Relaxed surfaces of BeAsAlTe (P63mc)

Miller indices refer to the conventional cell with roughly a = 4.0 Å, c = 13.2 Å. A slab's termination, or an adsorbate's site, needn't be the most stable one. Unless it was free, the lattice is the bulk crystal's, which may come from another functional.

A (11-20) slab (12 Al, 12 As, 12 Be and 12 Te atoms), relaxed in r2SCAN:
48
Lattice="6.937 0 0 0 13.1683 0 0 0 24.2728" pbc="T T F"
As 5.847 2.241 6.95
As 1.09 8.825 6.95
Te 3.544 5.738 6.962
Te 3.393 12.323 6.962
Be 5.434 0.211 7.626
Al 3.805 3.226 7.618
Be 1.503 6.795 7.626
Al 3.132 9.81 7.618
Al 6.87 2.97 9.033
Al 0.067 9.554 9.033
As 2.262 2.202 9.148
Te 6.931 5.669 9.136
Be 4.603 6.533 9.06
As 4.675 8.787 9.148
Te 0.006 12.253 9.136
Be 2.334 13.118 9.06
As 5.765 2.214 11.104
Te 3.473 5.673 11.113
As 1.172 8.798 11.104
Te 3.464 12.257 11.113
Al 3.443 2.991 11.168
Be 1.155 6.539 11.154
Al 3.494 9.575 11.168
Be 5.782 13.124 11.154
Al 6.911 2.991 13.105
Be 4.624 6.539 13.119
Al 0.026 9.575 13.105
Be 2.313 13.124 13.119
As 2.297 2.214 13.168
Te 0.005 5.673 13.159
As 4.64 8.798 13.168
Te 6.932 12.257 13.159
As 5.731 2.202 15.125
Te 3.463 5.669 15.137
As 1.207 8.787 15.125
Te 3.474 12.253 15.137
Al 3.401 2.97 15.24
Be 1.135 6.533 15.212
Al 3.536 9.554 15.24
Be 5.802 13.118 15.212
Be 1.965 0.211 16.646
Be 4.972 6.795 16.646
Al 0.337 3.226 16.654
Al 6.6 9.81 16.654
As 2.378 2.241 17.323
Te 0.075 5.738 17.31
As 4.559 8.825 17.323
Te 6.862 12.323 17.31

A (21-30) slab (16 Al, 16 As, 16 Be and 16 Te atoms), relaxed in r2SCAN:
64
Lattice="10.5965 0 0 0 13.1683 0 0 0 24.3108" pbc="T T F"
As 0.691 8.836 6.966
Te 3.154 5.749 7.412
Te 2.982 12.317 7.411
Be 1.058 6.843 7.676
As 5.404 2.228 7.85
Al 2.572 9.804 7.99
Al 3.303 3.256 8.115
As 7.536 8.871 8.224
Be 4.867 0.19 8.435
Te 9.795 12.293 8.729
Te 9.814 5.698 8.786
Al 9.794 9.613 8.774
Be 7.678 6.877 8.927
Be 1.447 13.008 9.248
As 1.527 2.141 9.308
Al 9.997 3.184 9.416
Be 3.766 6.536 9.695
As 3.848 8.786 9.763
Al 5.987 2.961 10.093
Al 6.177 9.542 10.085
Te 6.039 5.667 10.192
Te 6.082 12.24 10.185
Be 8.411 13.051 10.549
As 8.255 2.152 10.634
As 0.015 8.796 11.014
Be 0.016 6.553 11.112
Te 2.273 5.65 11.49
Al 2.291 9.558 11.492
Te 2.279 12.241 11.493
Al 2.273 2.961 11.563
As 4.563 2.216 11.95
Be 4.562 13.123 11.921
Be 6.791 6.539 12.39
As 6.79 8.8 12.361
Al 9.081 9.545 12.748
Al 9.062 2.974 12.819
Te 9.075 5.657 12.818
Te 9.08 12.234 12.821
Be 0.741 13.137 13.199
As 0.742 2.212 13.297
As 3.098 8.737 13.677
Be 2.943 6.467 13.762
Te 5.271 5.656 14.126
Te 5.315 12.251 14.119
Al 5.176 2.958 14.226
Al 5.366 9.545 14.218
As 7.506 2.202 14.548
Be 7.588 13.121 14.616
Al 1.356 9.768 14.895
As 9.826 8.725 15.003
Be 9.906 6.424 15.063
Be 3.676 0.293 15.384
Al 1.559 3.029 15.536
Te 1.54 12.282 15.525
Te 1.559 5.708 15.582
Be 6.487 6.774 15.876
As 3.817 2.286 16.087
Al 8.05 9.84 16.196
Al 8.781 3.22 16.32
As 5.949 8.812 16.461
Be 10.295 0.258 16.635
Te 8.372 5.732 16.899
Te 8.199 12.333 16.899
As 0.066 2.252 17.345

A (11-21) slab (12 Al, 12 As, 12 Be and 12 Te atoms), relaxed in r2SCAN with the first 18 atoms held:
48
Lattice="6.937 0 0 3.4685 13.3197 0 0 0 25.7365" pbc="T T F"
Al 6.937 2.405 10.687
Te 6.937 5.05 11.09
Be 4.625 5.909 11.22
As 4.625 8.136 11.559
Al 6.937 8.914 11.677
Te 6.937 11.559 12.079
Be 9.249 12.418 12.21
As 5.781 1.326 12.549
Al 3.469 2.104 12.667
Te 3.469 4.749 13.069
Be 8.093 5.608 13.2
As 8.093 7.835 13.539
Al 3.469 8.613 13.657
Te 3.469 11.258 14.059
Be 5.781 12.117 14.19
As 2.312 1.025 14.529
Al 6.937 1.803 14.647
Te 6.937 4.448 15.049
Te 7.053 5.731 6.991
As 4.495 8.842 7.444
Be 5.138 6.761 7.709
Te 6.885 12.219 7.987
Al 6.596 9.599 8.195
As 5.949 1.94 8.496
Be 8.908 13.172 8.812
Te 3.478 5.411 9.071
Be 7.996 6.207 9.074
Al 3.898 2.832 9.189
As 8.133 8.418 9.625
Al 3.514 9.206 9.611
Te 3.492 11.852 10.134
Be 5.818 12.719 10.146
As 2.317 1.62 10.57
Be 4.563 5.227 15.232
As 4.669 7.496 15.518
Al 7.012 8.219 15.69
Te 6.968 10.891 16.015
Be 9.218 11.818 16.097
As 5.604 0.736 16.421
Al 3.274 1.589 16.704
Be 1.495 5.316 16.75
Al 3.08 8.21 17.131
Te 3.53 4.172 17.223
As 7.967 7.241 17.716
Be 5.636 11.72 17.767
Al 0.267 0.217 18.04
Te 3.46 10.727 18.175
As 2.482 0.354 18.705

A (10-16) slab (24 Al, 24 As, 24 Be and 24 Te atoms), relaxed in r2SCAN with the first 32 atoms held:
96
Lattice="8.0102 0 0 0 24.6274 0 0 0 24.2007" pbc="T T F"
Be 2.003 17.789 10.839
Be 6.008 17.789 10.839
Al 0 11.009 10.935
Al 4.005 11.009 10.935
As 0 21.925 10.889
As 4.005 21.925 10.889
Al 2.003 23.323 10.935
Al 6.008 23.323 10.935
Te 0 3.057 11.342
Te 4.005 3.057 11.342
Te 2.003 15.371 11.342
Te 6.008 15.371 11.342
Be 2.003 4.498 11.457
Be 6.008 4.498 11.457
As 0 8.634 11.507
As 4.005 8.634 11.507
Be 0 14.858 12.694
Be 4.005 14.858 12.694
As 2.003 18.994 12.743
As 6.008 18.994 12.743
Al 2.003 8.078 12.79
Al 6.008 8.078 12.79
Al 0 20.392 12.79
Al 4.005 20.392 12.79
Te 2.003 0.126 13.196
Te 6.008 0.126 13.196
Te 0 12.44 13.196
Te 4.005 12.44 13.196
Be 0 1.567 13.312
Be 4.005 1.567 13.312
As 2.003 5.703 13.361
As 6.008 5.703 13.361
As 0 3.094 6.948
As 4.005 3.094 6.94
Te 2.002 21.049 7.392
Te 6.008 21.06 7.396
Te 4.012 8.86 7.47
Te 8.005 8.861 7.468
As 4.066 14.266 7.579
As 7.952 14.26 7.58
Al 2.005 4.174 7.722
Al 6.006 4.174 7.721
Al 0.736 16.433 7.873
Al 3.267 16.436 7.876
Be 2.001 23.221 7.893
Be 6.009 23.233 7.89
Be 2.003 9.971 8.167
Be 6.008 9.993 8.185
Al 2.005 13.893 8.923
Be 0.006 20.783 8.907
Be 3.998 20.79 8.907
Al 0.001 1.753 8.989
Al 4.004 1.765 8.991
Al 6.008 13.966 9.016
As 2.004 0.318 9.068
As 6.006 0.323 9.073
Te 6.008 6.049 9.51
Te 2.002 6.05 9.509
Be 0 7.538 9.527
Be 4.006 7.535 9.526
Te 4.039 18.36 9.5
Te 7.974 18.356 9.495
As 2.002 11.564 9.678
As 6.008 11.591 9.688
As 0 16.083 14.589
As 4.005 16.089 14.591
Al 4.005 5.344 14.729
Be 2.001 12.059 14.661
Be 6.009 12.057 14.66
Al 2 17.457 14.677
Al 6.011 17.457 14.679
Al 0 5.203 14.759
Te 4.005 21.806 15.001
As 4.005 2.926 15.115
Te 1.999 9.525 15.075
Te 6.012 9.525 15.075
Te 0 21.982 15.135
As 0 2.7 15.295
Be 2.134 23.353 15.296
Be 5.877 23.353 15.296
Be 0 8.432 15.901
Be 4.005 8.469 15.916
Al 2.14 1.786 16.106
Al 5.87 1.786 16.106
Al 0.001 14.146 16.066
Al 4.005 14.149 16.065
Be 4.005 19.917 16.431
Be 0 19.997 16.438
As 2.004 13.005 16.695
As 6.007 13.004 16.693
Te 0 6.438 17.03
Te 4.005 6.481 17.046
Te 1.988 18.8 17.014
Te 6.023 18.801 17.015
As 2.731 24.391 17.222
As 5.279 24.39 17.222
